Relaxed structures from a DFT study of OH adsorbed on fluorinated monoclinic ZrO2(-111), with 18.0 F per nm²

They can include metastable forms and reference structures, such as a clean host or a free molecule. Learned potentials proposed many of the starting structures, and made any amorphous part.

A slab (F48HO49Zr36, net moment 1 μB), relaxed in r2SCAN+rVV10 with the first 48 atoms held:
134
Lattice="11.9703 0 0 -4.9808 11.1149 0 0 0 28" pbc="T T F"
F 9.416 1.998 5.005
F 3.769 5.708 5.004
F -1.879 9.416 5
F 6.556 1.361 5.582
F 0.907 5.067 5.582
F 7.224 8.771 5.582
F 2.499 2.95 5.812
F 8.819 6.657 5.812
F 3.168 10.36 5.813
F -0.054 2.424 5.918
F 6.268 6.127 5.92
F 0.618 9.832 5.919
F 1.662 0.015 6.116
F 7.983 3.722 6.116
F 2.332 7.427 6.116
F 10.669 0.321 6.457
F 5.018 4.027 6.457
F -0.633 7.733 6.457
Zr 9.733 2.516 6.792
Zr 4.082 6.221 6.792
Zr -1.568 9.925 6.79
O 4.276 0.652 6.855
O -1.375 4.358 6.854
O 4.945 8.062 6.856
Zr 6.382 0.217 7.083
Zr 0.731 3.923 7.081
Zr 7.05 7.628 7.082
Zr 3.832 2.529 7.253
Zr -1.818 6.235 7.253
Zr 4.502 9.94 7.253
F 8.421 0.907 7.529
F 2.77 4.612 7.528
F -2.88 8.319 7.529
Zr 0.495 0.382 7.725
Zr 6.815 4.087 7.724
Zr 1.165 7.793 7.724
F 1.828 2.098 7.913
F 8.149 5.802 7.914
F 2.499 9.507 7.915
O 5.924 2.207 7.965
O 0.273 5.912 7.965
O 6.593 9.617 7.966
O -0.662 2.122 8.224
O 5.658 5.827 8.225
O 0.008 9.533 8.225
O 8.57 3.279 8.473
O 2.92 6.984 8.473
O -2.73 10.69 8.473
O 3.853 2.961 9.196
O -1.797 6.674 9.194
O 4.522 10.377 9.211
O 6.667 0.247 9.532
O 1.003 3.944 9.506
O 7.322 7.658 9.522
O 0.222 0.29 9.844
O 6.546 3.988 9.84
O 0.895 7.703 9.838
Zr 5.555 2.018 10.127
Zr -0.091 5.726 10.121
Zr 6.216 9.439 10.156
O 4.25 0.464 10.304
Zr -0.284 2.363 10.335
O -1.403 4.169 10.303
Zr 6.037 6.07 10.331
O 4.92 7.87 10.315
Zr 0.393 9.779 10.339
Zr 8.612 3.543 10.531
Zr 2.955 7.241 10.542
Zr -2.693 10.951 10.545
O 9.722 1.738 10.568
O 4.071 5.439 10.555
O -1.573 9.15 10.568
Zr 2.771 3.884 10.743
Zr -2.876 7.593 10.741
Zr 8.445 0.165 10.785
O 1.777 1.91 11.03
O 8.101 5.611 11.025
O 2.459 9.313 11.037
O 7.327 1.955 11.395
O 1.665 5.662 11.358
O -3.971 9.375 11.374
O 4.473 2.936 11.674
O -1.17 6.632 11.673
O 5.133 10.329 11.734
O -0.249 2.651 12.399
O 6.063 6.32 12.397
O 0.44 10.063 12.4
O 2.66 0.094 12.665
O 8.962 3.773 12.656
O 3.313 7.451 12.653
O 2.397 3.704 12.892
O -3.239 7.389 12.881
F 0.177 0.122 12.969
F 6.488 3.817 12.953
F 0.84 7.522 12.962
O 3.071 11.102 12.955
Zr 1.509 1.834 13.136
Zr 7.827 5.534 13.134
Zr 2.19 9.226 13.135
F 5.543 1.317 13.359
F -0.095 4.992 13.352
F 6.261 8.66 13.353
Zr 4.477 3.374 13.629
Zr -1.155 7.064 13.619
Zr 7.606 2.018 13.688
Zr 5.224 10.762 13.742
Zr 1.953 5.699 13.783
Zr -3.656 9.373 13.79
O 9.706 1.567 13.93
O -1.541 8.955 13.948
O 4.047 5.256 14.016
Zr -1.405 3.411 14.102
Zr 4.913 7.088 14.093
Zr -0.723 10.812 14.109
F 3.28 1.885 14.435
F -2.347 5.557 14.414
F 4.006 9.198 14.368
F 0.32 2.156 14.75
F 6.672 5.892 14.75
F 1.047 9.61 14.761
F 8.403 3.433 14.963
F 2.738 7.169 14.981
F 6.732 10.236 15.035
F -2.795 10.816 15.003
F 5.786 3.032 15.075
F 0.185 6.651 15.062
F 7.304 0.95 15.284
F 1.774 4.527 15.27
F 8.255 8.153 15.259
F 4.615 0.227 15.886
O 9.628 0.224 15.858
F -1.088 3.885 15.898
F 5.252 7.611 15.88
H 8.662 0.365 16.019

A slab (F48HO49Zr36, net moment 1 μB), relaxed in r2SCAN+rVV10 with the first 48 atoms held:
134
Lattice="11.9703 0 0 -4.9808 11.1149 0 0 0 28" pbc="T T F"
F 9.416 1.998 5.005
F 3.769 5.708 5.004
F -1.879 9.416 5
F 6.556 1.361 5.582
F 0.907 5.067 5.582
F 7.224 8.771 5.582
F 2.499 2.95 5.812
F 8.819 6.657 5.812
F 3.168 10.36 5.813
F -0.054 2.424 5.918
F 6.268 6.127 5.92
F 0.618 9.832 5.919
F 1.662 0.015 6.116
F 7.983 3.722 6.116
F 2.332 7.427 6.116
F 10.669 0.321 6.457
F 5.018 4.027 6.457
F -0.633 7.733 6.457
Zr 9.733 2.516 6.792
Zr 4.082 6.221 6.792
Zr -1.568 9.925 6.79
O 4.276 0.652 6.855
O -1.375 4.358 6.854
O 4.945 8.062 6.856
Zr 6.382 0.217 7.083
Zr 0.731 3.923 7.081
Zr 7.05 7.628 7.082
Zr 3.832 2.529 7.253
Zr -1.818 6.235 7.253
Zr 4.502 9.94 7.253
F 8.421 0.907 7.529
F 2.77 4.612 7.528
F -2.88 8.319 7.529
Zr 0.495 0.382 7.725
Zr 6.815 4.087 7.724
Zr 1.165 7.793 7.724
F 1.828 2.098 7.913
F 8.149 5.802 7.914
F 2.499 9.507 7.915
O 5.924 2.207 7.965
O 0.273 5.912 7.965
O 6.593 9.617 7.966
O -0.662 2.122 8.224
O 5.658 5.827 8.225
O 0.008 9.533 8.225
O 8.57 3.279 8.473
O 2.92 6.984 8.473
O -2.73 10.69 8.473
O 3.855 2.959 9.198
O -1.799 6.676 9.194
O 4.521 10.377 9.211
O 6.668 0.246 9.534
O 1.005 3.943 9.506
O 7.318 7.661 9.517
O 0.222 0.291 9.843
O 6.546 3.988 9.841
O 0.893 7.699 9.838
Zr 5.562 2.017 10.129
Zr -0.094 5.724 10.123
Zr 6.214 9.439 10.153
O 4.254 0.463 10.31
Zr -0.281 2.364 10.334
O -1.403 4.169 10.297
Zr 6.036 6.071 10.329
O 4.916 7.869 10.319
Zr 0.39 9.776 10.336
Zr 8.612 3.546 10.537
Zr 2.954 7.234 10.539
Zr -2.694 10.951 10.543
O 9.725 1.74 10.566
O 4.071 5.434 10.555
O -1.576 9.15 10.562
Zr 2.771 3.878 10.745
Zr -2.879 7.595 10.741
Zr 8.443 0.171 10.786
O 1.786 1.905 11.031
O 8.094 5.622 11.02
O 2.457 9.306 11.035
O 7.333 1.958 11.396
O 1.662 5.653 11.358
O -3.976 9.377 11.372
O 4.483 2.931 11.682
O -1.178 6.634 11.675
O 5.131 10.329 11.733
O -0.224 2.667 12.391
O 6.057 6.324 12.399
O 0.419 10.035 12.399
O 8.974 3.819 12.65
O 2.657 0.084 12.666
O 3.304 7.426 12.655
O 2.412 3.699 12.897
O -3.243 7.404 12.889
O 3.053 11.086 12.946
F 0.168 0.119 12.98
F 6.502 3.816 12.965
F 0.838 7.508 12.963
Zr 1.513 1.83 13.139
Zr 7.829 5.545 13.132
Zr 2.179 9.212 13.123
F 5.561 1.283 13.361
F -0.097 5 13.354
F 6.259 8.671 13.37
Zr 4.499 3.364 13.629
Zr -1.158 7.066 13.623
Zr 7.616 1.996 13.733
Zr 5.183 10.785 13.726
O 9.71 1.582 13.834
Zr 1.957 5.688 13.78
Zr -3.679 9.388 13.796
O 4.061 5.239 14.034
O -1.564 8.953 13.987
Zr -1.407 3.409 14.085
Zr 4.912 7.082 14.091
Zr -0.731 10.8 14.103
F 3.993 9.178 14.34
F 3.298 1.878 14.43
F -2.356 5.577 14.43
F 0.316 2.147 14.746
F 6.671 5.896 14.755
F 1.049 9.606 14.758
F 8.437 3.421 14.971
F 2.742 7.15 14.989
F -2.835 10.842 14.998
F 5.845 2.961 15.061
F 0.181 6.657 15.067
F 6.649 10.291 15.065
F 7.449 0.883 15.307
F 1.77 4.522 15.272
F 8.192 8.195 15.279
F 4.612 0.216 15.881
F -1.076 3.887 15.881
F 5.24 7.63 15.88
O 9.494 0.074 15.958
H 3.901 10.596 16.432

A slab (F48HO49Zr36, net moment 1 μB), relaxed in r2SCAN+rVV10 with the first 48 atoms held:
134
Lattice="11.9703 0 0 -4.9808 11.1149 0 0 0 28" pbc="T T F"
F 9.416 1.998 5.005
F 3.769 5.708 5.004
F -1.879 9.416 5
F 6.556 1.361 5.582
F 0.907 5.067 5.582
F 7.224 8.771 5.582
F 2.499 2.95 5.812
F 8.819 6.657 5.812
F 3.168 10.36 5.813
F -0.054 2.424 5.918
F 6.268 6.127 5.92
F 0.618 9.832 5.919
F 1.662 0.015 6.116
F 7.983 3.722 6.116
F 2.332 7.427 6.116
F 10.669 0.321 6.457
F 5.018 4.027 6.457
F -0.633 7.733 6.457
Zr 9.733 2.516 6.792
Zr 4.082 6.221 6.792
Zr -1.568 9.925 6.79
O 4.276 0.652 6.855
O -1.375 4.358 6.854
O 4.945 8.062 6.856
Zr 6.382 0.217 7.083
Zr 0.731 3.923 7.081
Zr 7.05 7.628 7.082
Zr 3.832 2.529 7.253
Zr -1.818 6.235 7.253
Zr 4.502 9.94 7.253
F 8.421 0.907 7.529
F 2.77 4.612 7.528
F -2.88 8.319 7.529
Zr 0.495 0.382 7.725
Zr 6.815 4.087 7.724
Zr 1.165 7.793 7.724
F 1.828 2.098 7.913
F 8.149 5.802 7.914
F 2.499 9.507 7.915
O 5.924 2.207 7.965
O 0.273 5.912 7.965
O 6.593 9.617 7.966
O -0.662 2.122 8.224
O 5.658 5.827 8.225
O 0.008 9.533 8.225
O 8.57 3.279 8.473
O 2.92 6.984 8.473
O -2.73 10.69 8.473
O 3.852 2.967 9.211
O -1.797 6.667 9.196
O 4.523 10.378 9.194
O 6.653 0.248 9.521
O 1.016 3.951 9.532
O 7.322 7.649 9.507
O 0.225 0.293 9.839
O 6.542 3.994 9.844
O 0.896 7.693 9.839
Zr -0.096 5.723 10.127
Zr 6.229 9.43 10.122
Zr 5.546 2.029 10.155
O 4.25 0.46 10.316
Zr -0.277 2.369 10.339
O -1.4 4.169 10.305
Zr 6.036 6.068 10.336
O 4.917 7.873 10.304
Zr 0.386 9.775 10.331
Zr 8.607 3.541 10.545
Zr 2.962 7.248 10.532
Zr -2.695 10.946 10.542
O 9.728 1.74 10.567
O 4.071 5.443 10.568
O -1.579 9.144 10.555
Zr 8.425 0.182 10.741
Zr -2.879 7.589 10.743
Zr 2.794 3.87 10.785
O 1.79 1.903 11.037
O 8.097 5.615 11.03
O 2.451 9.316 11.025
O 7.33 1.965 11.374
O 1.676 5.659 11.395
O -3.986 9.366 11.359
O 4.463 2.918 11.733
O -1.178 6.641 11.674
O 5.15 10.336 11.673
O -0.23 2.651 12.4
O 6.07 6.355 12.4
O 0.412 10.024 12.398
O 2.643 0.042 12.653
O 8.979 3.797 12.666
O 3.311 7.479 12.657
O -3.253 7.409 12.893
O 3.081 11.094 12.881
F 0.171 0.111 12.962
O 2.401 3.691 12.955
F 6.496 3.827 12.968
F 0.838 7.521 12.953
Zr 1.52 1.816 13.135
Zr 7.829 5.539 13.135
Zr 2.176 9.239 13.133
F 5.591 1.25 13.352
F -0.108 5.021 13.358
F 6.224 8.696 13.353
Zr -1.174 7.079 13.629
Zr 5.165 10.768 13.619
Zr 4.554 3.351 13.741
Zr 1.955 5.721 13.689
Zr 7.645 1.964 13.789
Zr -3.698 9.403 13.784
O 9.76 1.544 13.949
O 4.056 5.272 13.928
O -1.603 8.96 14.017
Zr -1.393 3.401 14.11
Zr 4.914 7.114 14.104
Zr -0.737 10.792 14.093
F 3.337 1.787 14.368
F -2.37 5.589 14.434
F 3.971 9.262 14.415
F 0.377 2.199 14.761
F 6.64 5.862 14.751
F 1.022 9.597 14.75
F 6.061 2.826 15.034
F 8.506 3.405 15.003
F 2.754 7.134 14.964
F -2.913 10.873 14.981
F 0.137 6.734 15.075
F 6.505 10.355 15.062
F 7.585 0.743 15.259
F 1.652 4.652 15.283
F 8.093 8.232 15.271
F 4.582 0.2 15.88
F -1.036 3.932 15.886
O 3.976 3.93 15.858
F 5.233 7.591 15.9
H 3.011 4.067 16.026

A slab (F48HO49Zr36, net moment 1 μB), relaxed in r2SCAN+rVV10 with the first 48 atoms held:
134
Lattice="11.9703 0 0 -4.9808 11.1149 0 0 0 28" pbc="T T F"
F 9.416 1.998 5.005
F 3.769 5.708 5.004
F -1.879 9.416 5
F 6.556 1.361 5.582
F 0.907 5.067 5.582
F 7.224 8.771 5.582
F 2.499 2.95 5.812
F 8.819 6.657 5.812
F 3.168 10.36 5.813
F -0.054 2.424 5.918
F 6.268 6.127 5.92
F 0.618 9.832 5.919
F 1.662 0.015 6.116
F 7.983 3.722 6.116
F 2.332 7.427 6.116
F 10.669 0.321 6.457
F 5.018 4.027 6.457
F -0.633 7.733 6.457
Zr 9.733 2.516 6.792
Zr 4.082 6.221 6.792
Zr -1.568 9.925 6.79
O 4.276 0.652 6.855
O -1.375 4.358 6.854
O 4.945 8.062 6.856
Zr 6.382 0.217 7.083
Zr 0.731 3.923 7.081
Zr 7.05 7.628 7.082
Zr 3.832 2.529 7.253
Zr -1.818 6.235 7.253
Zr 4.502 9.94 7.253
F 8.421 0.907 7.529
F 2.77 4.612 7.528
F -2.88 8.319 7.529
Zr 0.495 0.382 7.725
Zr 6.815 4.087 7.724
Zr 1.165 7.793 7.724
F 1.828 2.098 7.913
F 8.149 5.802 7.914
F 2.499 9.507 7.915
O 5.924 2.207 7.965
O 0.273 5.912 7.965
O 6.593 9.617 7.966
O -0.662 2.122 8.224
O 5.658 5.827 8.225
O 0.008 9.533 8.225
O 8.57 3.279 8.473
O 2.92 6.984 8.473
O -2.73 10.69 8.473
O 3.835 2.964 9.191
O -1.804 6.639 9.208
O 4.509 10.347 9.205
O 6.638 0.174 9.495
O 0.932 3.938 9.518
O 7.327 7.645 9.516
O 0.234 0.288 9.835
O 6.512 3.999 9.81
O 0.899 7.704 9.848
Zr 5.552 1.987 10.099
Zr -0.076 5.752 10.136
Zr 6.23 9.427 10.118
O 4.257 0.432 10.3
Zr 6.039 6.058 10.342
O 4.929 7.871 10.348
Zr -0.29 2.317 10.361
Zr 0.407 9.758 10.368
O 9.723 1.72 10.536
Zr 8.532 3.483 10.501
O -1.415 4.166 10.486
Zr -2.68 10.939 10.54
O 4.076 5.437 10.591
Zr 2.959 7.273 10.583
O -1.56 9.13 10.59
Zr 2.775 3.882 10.737
Zr 8.399 0.161 10.784
Zr -2.893 7.575 10.767
O 1.774 1.922 11.028
O 8.086 5.582 11.02
O 2.449 9.312 11.147
O 7.319 1.946 11.176
O 1.672 5.656 11.336
O -3.956 9.374 11.354
O 4.48 2.889 11.67
O -1.169 6.638 11.686
O 5.215 10.404 11.658
O -0.27 2.483 12.449
O 6.096 6.297 12.413
O 9.325 3.921 12.48
O 0.471 10.121 12.478
O 2.745 0.173 12.625
O 3.328 7.418 12.684
O 8.137 0.024 12.926
O 2.453 3.712 12.887
F 6.566 3.8 12.865
O -3.276 7.356 12.899
F 0.861 7.509 12.878
F 0.262 0.081 13.017
Zr 1.585 1.839 13.146
Zr 7.869 5.47 13.156
F -0.028 4.912 13.327
F 6.288 8.666 13.274
Zr 2.162 9.248 13.37
F 5.682 1.314 13.487
Zr 4.607 3.391 13.582
Zr -1.121 7.109 13.61
Zr 5.204 10.825 13.585
Zr 1.976 5.711 13.778
Zr -3.74 9.346 13.834
O -1.706 8.976 13.87
Zr 4.961 7.079 14.046
Zr -1.348 3.339 14.128
O 4.08 5.247 14.061
Zr -0.752 10.78 14.052
O 9.666 1.522 14.297
F 4.176 9.185 14.286
F 3.396 1.919 14.423
F -2.273 5.613 14.424
Zr 7.54 1.599 14.629
F 8.373 3.626 14.566
F 0.57 9.121 14.731
F 0.434 2.244 14.787
F 6.723 5.884 14.759
F 2.619 7.345 14.921
F 0.2 6.558 15.017
F -2.86 10.884 14.955
F 5.916 2.987 15.145
F 6.508 10.295 15.058
O 2.34 10.706 15.083
F 1.848 4.584 15.302
F 8.108 8.205 15.34
F 4.777 0.24 15.808
F -1.175 3.844 15.938
F 5.178 7.493 15.883
H 1.961 10.476 15.943
F 7.802 1.692 16.48
